Relaxed structures: PdAuAg

Films of PdAuAg with (100) faces were cut to different thicknesses. Each has the bulk's composition, and bare surfaces. Indices refer to the conventional cell of the ordered crystal (C2). The in-plane lattice was held at the bulk's, and all atoms relaxed.

PdAuAg (C2), relaxed in PBEsol:
{"group": "C2", "cell": {"a": 4.892, "b": 8.479, "c": 4.897, "beta": 109.58}, "sites": [["Ag", "2b", 0, 0.1693, 0.5], ["Ag", "2b", 0, 0.5018, 0.5], ["Au", "2a", 0, 0.6687, 0], ["Au", "2b", 0, 0.8381, 0.5], ["Pd", "2a", 0, 0.001, 0], ["Pd", "2a", 0, 0.3356, 0]]}

The (100) surface of PdAuAg (C2), 4.6 Å film, relaxed in r2SCAN:
12
Lattice="8.5726 0 0 0 4.9447 0 0 0 15.3046" pbc="T T F"
Ag 0.026 1.649 6.398
Ag 5.727 1.646 6.442
Au 2.912 1.628 6.463
Au 1.449 4.119 6.46
Pd 4.282 4.13 6.573
Pd 7.159 4.133 6.575
Pd 2.873 3.27 8.73
Pd 8.569 3.274 8.732
Au 7.199 0.831 8.842
Au 5.736 3.285 8.845
Ag 1.44 0.813 8.862
Ag 4.313 0.81 8.907

The (100) surface of PdAuAg (C2), 4.6 Å film, relaxed in PBEsol:
12
Lattice="8.4789 0 0 0 4.8973 0 0 0 15.3046" pbc="T T F"
Ag 0.025 1.631 6.418
Au 2.875 1.614 6.479
Ag 5.664 1.627 6.462
Au 1.435 4.08 6.47
Pd 4.242 4.086 6.581
Pd 7.079 4.088 6.582
Pd 0.003 3.247 8.723
Pd 2.84 3.244 8.723
Ag 1.424 0.809 8.843
Au 7.114 0.821 8.825
Au 5.675 3.253 8.835
Ag 4.264 0.805 8.887

The (100) surface of PdAuAg (C2), 6.9 Å film, relaxed in r2SCAN:
18
Lattice="8.5726 0 0 0 4.9447 0 0 0 17.6093" pbc="T T F"
Ag 5.729 1.648 6.401
Ag 0.024 1.661 6.41
Au 2.902 1.653 6.437
Au 1.455 4.117 6.48
Pd 4.28 4.119 6.532
Pd 7.169 4.138 6.562
Ag 1.447 0.815 8.805
Ag 4.308 0.815 8.805
Au 7.186 0.815 8.805
Pd 0.012 3.288 8.805
Pd 2.869 3.288 8.805
Au 5.725 3.288 8.805
Pd 7.169 2.437 11.047
Au 1.455 2.458 11.13
Pd 4.28 2.456 11.078
Ag 0.024 4.914 11.199
Au 2.902 4.922 11.172
Ag 5.729 4.928 11.209

The (100) surface of PdAuAg (C2), 6.9 Å film, relaxed in PBEsol:
18
Lattice="8.4789 0 0 0 4.8973 0 0 0 17.6093" pbc="T T F"
Ag 0.023 1.644 6.441
Ag 5.667 1.632 6.432
Au 2.866 1.637 6.466
Au 1.44 4.08 6.503
Pd 4.238 4.08 6.551
Pd 7.088 4.094 6.578
Ag 1.432 0.807 8.805
Ag 4.261 0.807 8.805
Au 7.105 0.807 8.805
Pd 0.017 3.256 8.805
Pd 2.838 3.256 8.805
Au 5.664 3.256 8.805
Pd 7.088 2.418 11.032
Au 1.44 2.433 11.106
Pd 4.238 2.432 11.058
Au 2.866 4.875 11.143
Ag 0.023 4.868 11.168
Ag 5.667 4.881 11.178

The (100) surface of PdAuAg (C2), 9.2 Å film, relaxed in r2SCAN:
24
Lattice="8.5726 0 0 0 4.9447 0 0 0 19.9139" pbc="T T F"
Ag 0.022 1.666 6.385
Au 2.905 1.662 6.427
Ag 5.729 1.658 6.392
Au 1.455 4.115 6.481
Pd 4.279 4.126 6.538
Pd 7.166 4.142 6.564
Ag 1.45 0.828 8.776
Ag 4.305 0.833 8.793
Au 7.185 0.847 8.785
Pd 0.005 3.29 8.792
Pd 2.88 3.296 8.806
Au 5.73 3.291 8.811
Au 1.444 2.455 11.103
Pd 4.291 2.457 11.122
Pd 7.167 2.45 11.108
Ag 0.019 4.914 11.121
Au 2.899 4.9 11.128
Ag 5.736 4.919 11.138
Pd 2.88 1.605 13.35
Au 5.742 1.631 13.433
Pd 8.565 1.621 13.376
Ag 1.443 4.089 13.522
Ag 4.308 4.081 13.528
Au 7.192 4.085 13.487

The (100) surface of PdAuAg (C2), 9.2 Å film, relaxed in PBEsol:
24
Lattice="8.4789 0 0 0 4.8973 0 0 0 19.9139" pbc="T T F"
Ag 0.022 1.645 6.427
Ag 5.667 1.636 6.434
Au 2.87 1.642 6.467
Au 1.44 4.075 6.515
Pd 4.239 4.082 6.569
Pd 7.084 4.094 6.59
Ag 1.435 0.818 8.79
Ag 4.257 0.822 8.806
Au 7.105 0.833 8.796
Pd 0.008 3.257 8.803
Pd 2.847 3.261 8.817
Au 5.667 3.257 8.82
Au 1.428 2.435 11.094
Pd 4.248 2.435 11.111
Pd 7.087 2.431 11.097
Ag 0.018 4.87 11.108
Au 2.865 4.858 11.118
Ag 5.674 4.874 11.124
Pd -0.001 1.61 13.345
Pd 2.845 1.597 13.324
Au 5.679 1.616 13.399
Au 7.109 4.049 13.447
Ag 4.261 4.047 13.486
Ag 1.427 4.055 13.48
